Relaxed structures: P4/nmm HfSiS(001) on R-3c Al2O3(0001)

5 cells of HfSiS(001) on 3 of Al2O3(0001), with [110] along [1-210]; the film is strained by −0.7% and −4.5% in the plane and +2.9% along its normal. The learned potential PET-MAD placed the film on the substrate, for up to three pairs of terminations. DFT then relaxed up to 6 Å on each side of the interface, with the rest of the substrate held and the rest of the film rigid, and the same atoms of each slab alone.

The interface (48 Al, 20 Hf, 72 O, 20 S and 20 Si atoms), relaxed in r2SCAN+rVV10:
180
Lattice="4.7491 0 0 -2.3745 12.3384 0 0 0 46.08" pbc="T T F"
Al 0.001 2.742 6.7
Al 2.375 6.855 6.7
Al 0.001 10.968 6.7
O 3.249 0.062 6.892
O 0.804 1.268 6.893
O 3.071 2.781 6.892
O 0.875 4.175 6.892
O 3.178 5.381 6.893
O 0.697 6.894 6.892
O -1.5 8.288 6.892
O 0.804 9.494 6.893
O -1.678 11.007 6.892
Al 2.375 1.37 7.775
Al 0 5.483 7.775
Al 2.375 9.595 7.775
Al 0 0 8.039
Al 2.375 4.112 8.039
Al 0 8.225 8.039
O 1.637 0.089 9.039
O 3.853 1.371 9.04
O 1.634 2.649 9.039
O -0.737 4.202 9.039
O 1.478 5.484 9.04
O -0.74 6.762 9.039
O 1.637 8.314 9.039
O -0.896 9.596 9.04
O 1.634 10.875 9.039
Al 0 2.741 9.914
Al 2.375 6.854 9.914
Al 0 10.967 9.914
Al 2.374 1.371 10.371
Al 0 5.484 10.371
Al 2.374 9.597 10.371
O 0.727 1.482 11.216
O 3.295 2.742 11.216
O 0.727 4.001 11.216
O 3.102 5.595 11.216
O 0.92 6.855 11.216
O 3.102 8.114 11.216
O 0.727 9.708 11.216
O -1.454 10.967 11.216
O 0.727 12.227 11.216
Al 0 0 12.054
Al 2.375 4.113 12.054
Al 0 8.226 12.054
Al 0 2.742 12.537
Al 2.374 6.855 12.537
Al 0 10.967 12.537
O 1.454 0 13.375
O 4.022 1.26 13.375
O 1.647 2.853 13.375
O 3.829 4.113 13.375
O 1.647 5.372 13.375
O -0.727 6.966 13.375
O 1.454 8.226 13.375
O -0.727 9.485 13.375
O 1.647 11.079 13.375
Al 2.374 1.371 14.213
Al 0 5.484 14.213
Al 2.374 9.597 14.213
Al 0 0 14.696
Al 2.375 4.113 14.696
Al 0 8.226 14.696
O 3.102 0.111 15.534
O 0.92 1.371 15.534
O 3.102 2.631 15.534
O 0.727 4.224 15.534
O 3.295 5.484 15.534
O 0.727 6.743 15.534
O 3.102 8.337 15.534
O 0.92 9.597 15.534
O -1.647 10.856 15.534
Al 0 2.742 16.372
Al 2.374 6.855 16.372
Al 0 10.967 16.372
Al 2.374 1.371 16.855
Al 0 5.484 16.855
Al 2.374 9.597 16.855
O 4.022 1.482 17.692
O 1.454 2.742 17.692
O -0.727 4.001 17.692
O 1.647 5.595 17.692
O -0.92 6.855 17.692
O 1.647 8.114 17.692
O -0.727 9.708 17.692
O 1.454 10.967 17.692
O -0.727 12.227 17.692
Al -0.004 8.227 18.528
Al 2.391 4.138 18.572
Al 2.36 12.315 18.556
Al 0.014 2.737 18.922
Al 2.368 6.863 19.016
Al -0.002 10.968 19.016
O -1.48 8.235 19.845
O 0.735 9.499 19.843
O 3.283 0.006 19.864
O 0.741 1.345 19.944
O 3.214 2.822 19.931
O 0.891 4.07 19.923
O 3.101 5.379 19.864
O 0.716 6.936 19.857
O -1.649 11.086 19.862
Al 2.357 9.592 20.849
Al 0.001 5.531 20.923
Al 2.405 1.328 20.952
Al -0.018 8.233 21.103
Al 2.4 4.158 21.216
Al 2.382 12.296 21.189
Al 0.014 2.733 21.576
O 3.909 1.306 22.021
O 1.682 2.703 21.988
O -0.753 4.218 22.005
O -0.712 6.844 22.029
O 1.539 8.345 21.976
O -0.903 9.525 21.973
O 1.663 10.902 22.032
O 1.602 0.035 22.053
O 1.541 5.491 22.054
Al 2.379 6.939 22.419
Al 0.004 10.89 22.418
S 2.427 7.613 24.831
S 0.053 10.206 24.83
S 0.048 0.284 24.901
S 2.437 2.745 24.907
S 0.05 5.199 24.902
Hf 2.428 0.313 25.904
Hf 0.056 2.744 25.9
Hf 2.428 5.172 25.908
Hf 0.053 7.634 25.892
Hf 2.427 10.185 25.888
Si -1.131 6.442 28.044
Si 1.242 6.444 28.049
Si -1.133 8.912 28.023
Si 1.242 8.911 28.019
Si -1.133 11.38 28.042
Si 1.242 11.38 28.047
Si 1.242 1.51 28.061
Si 3.618 1.509 28.056
Si 1.242 3.974 28.059
Si 3.618 3.974 28.062
Hf 0.056 0.275 30.214
Hf 2.431 2.742 30.214
Hf 0.056 5.21 30.214
Hf 2.431 7.678 30.214
Hf 0.056 10.145 30.214
S 2.431 0.275 31.161
S 0.056 2.743 31.161
S 2.431 5.21 31.161
S 0.056 7.678 31.161
S 2.431 10.146 31.161
S 0.057 0.275 33.175
S 2.432 2.742 33.175
S 0.057 5.21 33.175
S 2.432 7.678 33.175
S 0.057 10.145 33.175
Hf 2.432 0.273 34.123
Hf 0.057 2.741 34.123
Hf 2.432 5.209 34.123
Hf 0.057 7.676 34.123
Hf 2.432 10.144 34.123
Si 1.244 1.508 36.265
Si 3.618 1.509 36.265
Si 1.244 3.977 36.265
Si 3.618 3.976 36.265
Si -1.131 6.444 36.265
Si 1.244 6.443 36.265
Si -1.131 8.911 36.265
Si 1.244 8.912 36.265
Si -1.131 11.38 36.265
Si 1.244 11.379 36.265
Hf 0.056 0.275 38.396
Hf 2.431 2.743 38.396
Hf 0.056 5.21 38.396
Hf 2.431 7.678 38.396
Hf 0.056 10.146 38.396
S 2.43 0.275 39.42
S 0.056 2.742 39.42
S 2.43 5.21 39.42
S 0.055 7.678 39.42
S 2.43 10.145 39.42

The strained slab of P4/nmm HfSiS(001) alone (20 Hf, 20 S and 20 Si atoms), relaxed in r2SCAN+rVV10:
60
Lattice="4.7491 0 0 -2.3745 12.3384 0 0 0 28" pbc="T T F"
S 0.103 0.279 6.684
S 2.478 2.747 6.684
S 0.103 5.215 6.684
S 2.478 7.683 6.684
S 0.103 10.15 6.684
Hf 2.478 0.28 7.728
Hf 0.103 2.747 7.728
Hf 2.478 5.215 7.728
Hf 0.103 7.683 7.728
Hf 2.478 10.15 7.728
Si 1.291 1.513 9.88
Si 3.665 1.513 9.874
Si 1.29 3.981 9.874
Si 3.665 3.981 9.88
Si -1.084 6.449 9.874
Si 1.291 6.449 9.88
Si -1.084 8.916 9.88
Si 1.291 8.916 9.874
Si -1.084 11.384 9.874
Si 1.291 11.384 9.88
Hf 0.103 0.28 12.045
Hf 2.478 2.747 12.045
Hf 0.103 5.215 12.045
Hf 2.478 7.683 12.045
Hf 0.103 10.15 12.045
S 2.478 0.28 12.992
S 0.103 2.748 12.992
S 2.478 5.215 12.992
S 0.103 7.683 12.992
S 2.478 10.151 12.992
S 0.104 0.28 15.006
S 2.479 2.747 15.006
S 0.104 5.215 15.006
S 2.479 7.683 15.006
S 0.104 10.15 15.006
Hf 2.479 0.278 15.954
Hf 0.104 2.746 15.954
Hf 2.479 5.214 15.954
Hf 0.104 7.681 15.954
Hf 2.479 10.149 15.954
Si 1.291 1.513 18.096
Si 3.665 1.514 18.096
Si 1.291 3.982 18.096
Si 3.665 3.981 18.096
Si -1.084 6.449 18.096
Si 1.291 6.448 18.096
Si -1.084 8.916 18.096
Si 1.291 8.917 18.096
Si -1.084 11.385 18.096
Si 1.291 11.384 18.096
Hf 0.104 0.28 20.227
Hf 2.478 2.748 20.227
Hf 0.103 5.215 20.227
Hf 2.478 7.683 20.227
Hf 0.103 10.151 20.227
S 2.477 0.28 21.251
S 0.103 2.747 21.251
S 2.477 5.215 21.251
S 0.103 7.683 21.251
S 2.477 10.15 21.251
